Relaxed crystal structures

CsMgH3 (Pmmn), relaxed in r2SCAN+rVV10:
{"group": "Pmmn", "origin": 2, "cell": {"a": 6.065, "b": 9.878, "c": 8.459}, "sites": [["Cs", "2a", 0.25, 0.25, 0.1798], ["Cs", "4e", 0.25, 0.0255, 0.6614], ["Mg", "2b", 0.25, 0.75, 0.3653], ["Mg", "4e", 0.25, 0.6099, 0.0723], ["H", "2b", 0.25, 0.75, 0.9032], ["H", "4c", 0, 0, 0], ["H", "4e", 0.25, 0.5516, 0.2936], ["H", "4f", 0.5145, 0.25, 0.4938], ["H", "4f", 0.5475, 0.25, 0.8337]]}

Cs4Mg3H10 (I4/mmm), relaxed in r2SCAN+rVV10:
{"group": "I4/mmm", "cell": {"a": 4.234, "c": 31.487}, "sites": [["Cs", "4e", 0, 0, 0.4333], ["Cs", "4e", 0, 0, 0.2971], ["Mg", "2a", 0, 0, 0], ["Mg", "4e", 0, 0, 0.1337], ["H", "4c", 0, 0.5, 0], ["H", "4e", 0, 0, 0.0668], ["H", "8g", 0, 0.5, 0.1344], ["H", "4e", 0, 0, 0.1952]]}

CsMg5H11 (P-421m), relaxed in r2SCAN+rVV10:
{"group": "P-42_1m", "cell": {"a": 4.481, "c": 21.101}, "sites": [["Cs", "2c", 0, 0.5, 0.5684], ["Mg", "2c", 0, 0.5, 0.035], ["Mg", "2c", 0, 0.5, 0.1762], ["Mg", "2c", 0, 0.5, 0.3155], ["Mg", "2c", 0, 0.5, 0.893], ["Mg", "2c", 0, 0.5, 0.7498], ["H", "4e", 0.3046, 0.8046, 0.0358], ["H", "4e", 0.3049, 0.8049, 0.1779], ["H", "4e", 0.2958, 0.7958, 0.3182], ["H", "4e", 0.3045, 0.8045, 0.894], ["H", "4e", 0.3037, 0.8037, 0.7526], ["H", "2c", 0, 0.5, 0.4113]]}

CsMg5H11 (P21), relaxed in r2SCAN+rVV10:
{"group": "P2_1", "cell": {"a": 4.469, "b": 4.467, "c": 20.867, "beta": 92.51}, "sites": [["Cs", "2a", 0.7225, 0.8822, 0.4309], ["Mg", "2a", 0.2572, 0.4996, 0.0354], ["Mg", "2a", 0.7732, 0.0008, 0.1085], ["Mg", "2a", 0.2894, 0.5028, 0.1786], ["Mg", "2a", 0.7912, -0.0108, 0.2534], ["Mg", "2a", 0.2642, 0.4487, 0.3201], ["H", "2a", 0.953, 0.8047, 0.0362], ["H", "2a", 0.5623, 0.1953, 0.0362], ["H", "2a", 0.4681, 0.6959, 0.1073], ["H", "2a", 0.077, 0.3049, 0.1075], ["H", "2a", 0.9778, 0.8004, 0.1803], ["H", "2a", 0.5874, 0.1907, 0.1803], ["H", "2a", 0.4886, 0.6864, 0.2541], ["H", "2a", 0.0927, 0.2921, 0.2462], ["H", "2a", 0.0463, 0.8141, 0.3231], ["H", "2a", 0.6303, 0.2301, 0.3233], ["H", "2a", 0.2276, 0.3941, 0.4137]]}

Cs2Mg15H32 (C2/m), relaxed in r2SCAN+rVV10:
{"group": "C2/m", "cell": {"a": 6.336, "b": 6.303, "c": 28.404, "beta": 93.74}, "sites": [["Cs", "4i", 0.2504, 0, 0.449], ["Mg", "2a", 0, 0, 0], ["Mg", "4i", 0.5154, 0, 0.0528], ["Mg", "4i", 0.031, 0, 0.1058], ["Mg", "4i", 0.5464, 0, 0.1584], ["Mg", "4i", 0.0608, 0, 0.2118], ["Mg", "4i", 0.574, 0, 0.2636], ["Mg", "4i", 0.1041, 0, 0.3185], ["Mg", "4i", 0.6602, 0, 0.3676], ["H", "4i", 0.3045, 0, 0], ["H", "8j", 0.5155, 0.3047, 0.0529], ["H", "4i", 0.3354, 0, 0.1056], ["H", "4i", 0.7264, 0, 0.1056], ["H", "8j", 0.5461, 0.3048, 0.1587], ["H", "4i", 0.3655, 0, 0.2111], ["H", "4i", 0.7567, 0, 0.2113], ["H", "8j", 0.5817, 0.3049, 0.2647], ["H", "4i", 0.4068, 0, 0.3191], ["H", "4i", 0.7996, 0, 0.3132], ["H", "8j", 0.586, 0.292, 0.3699], ["H", "4i", 0.7368, 0, 0.4363]]}

Cs2Mg25H52 (C2/m), relaxed in r2SCAN+rVV10:
{"group": "C2/m", "cell": {"a": 6.332, "b": 6.313, "c": 43.362, "beta": 92.48}, "sites": [["Cs", "4i", 0.2553, 0, 0.4667], ["Mg", "2b", 0, 0.5, 0], ["Mg", "4i", 0.0103, 0, 0.0346], ["Mg", "4i", 0.5205, 0, 0.0691], ["Mg", "4i", 0.0308, 0, 0.1037], ["Mg", "4i", 0.541, 0, 0.1383], ["Mg", "4i", 0.0513, 0, 0.1729], ["Mg", "4i", 0.5615, 0, 0.2074], ["Mg", "4i", 0.0718, 0, 0.2421], ["Mg", "4i", 0.5821, 0, 0.2765], ["Mg", "4i", 0.0912, 0, 0.3115], ["Mg", "4i", 0.5992, 0, 0.3453], ["Mg", "4i", 0.1236, 0, 0.3812], ["Mg", "4i", 0.674, 0, 0.4134], ["H", "4g", 0, 0.8047, 0], ["H", "4i", 0.3148, 0, 0.0346], ["H", "4i", 0.7057, 0, 0.0346], ["H", "8j", 0.5205, 0.3047, 0.0692], ["H", "4i", 0.3353, 0, 0.1037], ["H", "4i", 0.7262, 0, 0.1037], ["H", "8j", 0.541, 0.3047, 0.1383], ["H", "4i", 0.3558, 0, 0.1729], ["H", "4i", 0.7467, 0, 0.1729], ["H", "8j", 0.5615, 0.3047, 0.2075], ["H", "4i", 0.3763, 0, 0.242], ["H", "4i", 0.7672, 0, 0.242], ["H", "8j", 0.5817, 0.3048, 0.2767], ["H", "4i", 0.3959, 0, 0.311], ["H", "4i", 0.7871, 0, 0.3111], ["H", "8j", 0.6068, 0.3049, 0.3461], ["H", "4i", 0.4264, 0, 0.3816], ["H", "4i", 0.8197, 0, 0.3778], ["H", "8j", 0.6006, 0.292, 0.4148], ["H", "4i", 0.7434, 0, 0.4583]]}

Cs2Mg25H52 (I-42m), relaxed in r2SCAN+rVV10:
{"group": "I-42m", "cell": {"a": 4.465, "c": 86.425}, "sites": [["Cs", "4e", 0, 0, 0.4772], ["Mg", "2a", 0, 0, 0], ["Mg", "4e", 0, 0, 0.0515], ["Mg", "4e", 0, 0, 0.0855], ["Mg", "4e", 0, 0, 0.12], ["Mg", "4e", 0, 0, 0.1547], ["Mg", "4e", 0, 0, 0.1893], ["Mg", "4e", 0, 0, 0.224], ["Mg", "4e", 0, 0, 0.2587], ["Mg", "4e", 0, 0, 0.2934], ["Mg", "4e", 0, 0, 0.328], ["Mg", "4e", 0, 0, 0.3628], ["Mg", "4e", 0, 0, 0.3976], ["Mg", "4e", 0, 0, 0.4326], ["H", "4c", 0, 0.5, 0], ["H", "4e", 0, 0, 0.0239], ["H", "8i", 0.2903, 0.2903, 0.0508], ["H", "8i", 0.305, 0.305, 0.0851], ["H", "8i", 0.3047, 0.3047, 0.1199], ["H", "8i", 0.3047, 0.3047, 0.1546], ["H", "8i", 0.3046, 0.3046, 0.1893], ["H", "8i", 0.3046, 0.3046, 0.224], ["H", "8i", 0.3046, 0.3046, 0.2587], ["H", "8i", 0.3046, 0.3046, 0.2933], ["H", "8i", 0.3046, 0.3046, 0.328], ["H", "8i", 0.3046, 0.3046, 0.3627], ["H", "8i", 0.3044, 0.3044, 0.3973], ["H", "8i", 0.303, 0.303, 0.4318]]}

Cs2Mg25H52 (P1), relaxed in r2SCAN+rVV10:
{"group": "P1", "cell": {"a": 5.973, "b": 6.35, "c": 23.571, "alpha": 91.28, "beta": 91.01, "gamma": 90.08}, "sites": [["Cs", "1a", 1.0329, 0.2818, 0.8507], ["Cs", "1a", 0.5484, 0.751, 0.8542], ["Mg", "1a", 0.5281, 0.2792, 0.7613], ["Mg", "1a", -0.0228, 0.4748, 0.0016], ["Mg", "1a", 0.4797, 0.4645, -0.0016], ["Mg", "1a", 0.2178, -0.0413, -0.0074], ["Mg", "1a", 0.7239, -0.0245, 0.0133], ["Mg", "1a", -0.0113, -0.0189, 0.1381], ["Mg", "1a", 0.4806, -0.0183, 0.1393], ["Mg", "1a", 0.2354, 0.4812, 0.1361], ["Mg", "1a", 0.7345, 0.4798, 0.1369], ["Mg", "1a", -0.0057, 0.4932, 0.2716], ["Mg", "1a", 0.4939, 0.4932, 0.2715], ["Mg", "1a", 0.2438, -0.007, 0.2726], ["Mg", "1a", 0.7443, -0.0069, 0.272], ["Mg", "1a", 0.0033, 0.0043, 0.4062], ["Mg", "1a", 0.5035, 0.0044, 0.4059], ["Mg", "1a", 0.2536, 0.5041, 0.4064], ["Mg", "1a", 0.7532, 0.5041, 0.4064], ["Mg", "1a", 0.0128, 0.5149, 0.541], ["Mg", "1a", 0.5127, 0.5146, 0.5418], ["Mg", "1a", 0.2607, 0.014, 0.5398], ["Mg", "1a", 0.7646, 0.014, 0.5398], ["Mg", "1a", 0.0224, 0.0336, 0.6794], ["Mg", "1a", 0.5213, 1.0035, 0.6663], ["Mg", "1a", 0.2672, 0.5275, 0.6771], ["Mg", "1a", 0.7771, 0.527, 0.6768], ["H", "1a", -0.0345, 0.1635, -0.0014], ["H", "1a", 0.4794, 0.1576, -0.0037], ["H", "1a", -0.0384, 0.7778, 0.0081], ["H", "1a", 0.4886, 0.7762, -0.0025], ["H", "1a", 0.2238, 0.4767, 0.9503], ["H", "1a", 0.7315, 0.4731, 0.9478], ["H", "1a", 0.2343, 0.4712, 0.0554], ["H", "1a", 0.7263, 0.4648, 0.0553], ["H", "1a", -0.0146, 0.2852, 0.1387], ["H", "1a", 0.4843, 0.2855, 0.1397], ["H", "1a", -0.0159, 0.6771, 0.1374], ["H", "1a", 0.4861, 0.6775, 0.1383], ["H", "1a", 0.2339, -0.0218, 0.0824], ["H", "1a", 0.728, -0.0155, 0.09], ["H", "1a", 0.237, -0.0157, 0.1912], ["H", "1a", 0.7395, -0.015, 0.191], ["H", "1a", -0.0054, 0.1887, 0.2729], ["H", "1a", 0.4938, 0.1885, 0.2727], ["H", "1a", -0.0058, 0.7978, 0.2732], ["H", "1a", 0.4938, 0.798, 0.273], ["H", "1a", 0.2401, 0.4901, 0.2193], ["H", "1a", 0.7409, 0.4895, 0.2196], ["H", "1a", 0.2478, 0.4976, 0.3248], ["H", "1a", 0.7477, 0.4975, 0.3248], ["H", "1a", 0.0034, 0.3087, 0.4073], ["H", "1a", 0.5033, 0.3087, 0.4069], ["H", "1a", 0.0036, 0.7, 0.4075], ["H", "1a", 0.5036, 0.7001, 0.4073], ["H", "1a", 0.2495, 0, 0.3544], ["H", "1a", 0.75, 0, 0.3541], ["H", "1a", 0.2582, 0.0097, 0.4589], ["H", "1a", 0.7559, 0.0097, 0.4589], ["H", "1a", 0.0129, 0.2106, 0.5411], ["H", "1a", 0.513, 0.2091, 0.5433], ["H", "1a", 0.0124, 0.8185, 0.5391], ["H", "1a", 0.5128, 0.8201, 0.5425], ["H", "1a", 0.2607, 0.5092, 0.4889], ["H", "1a", 0.7575, 0.5092, 0.4889], ["H", "1a", 0.2649, 0.5234, 0.5945], ["H", "1a", 0.768, 0.5231, 0.5944], ["H", "1a", 0.0221, 0.3306, 0.6718], ["H", "1a", 0.5214, 0.3191, 0.6741], ["H", "1a", 0.0226, 0.728, 0.681], ["H", "1a", 0.5222, 0.712, 0.6747], ["H", "1a", 0.2574, 0.0114, 0.6218], ["H", "1a", 0.7792, 0.0116, 0.6218], ["H", "1a", 0.3009, 0.0523, 0.7289], ["H", "1a", 0.7507, 0.0517, 0.7289], ["H", "1a", 0.3009, 0.4887, 0.7563], ["H", "1a", 0.7555, 0.4872, 0.7555], ["H", "1a", 0.5359, 0.2187, 0.8356], ["H", "1a", 0.1726, 0.9257, 0.9149]]}
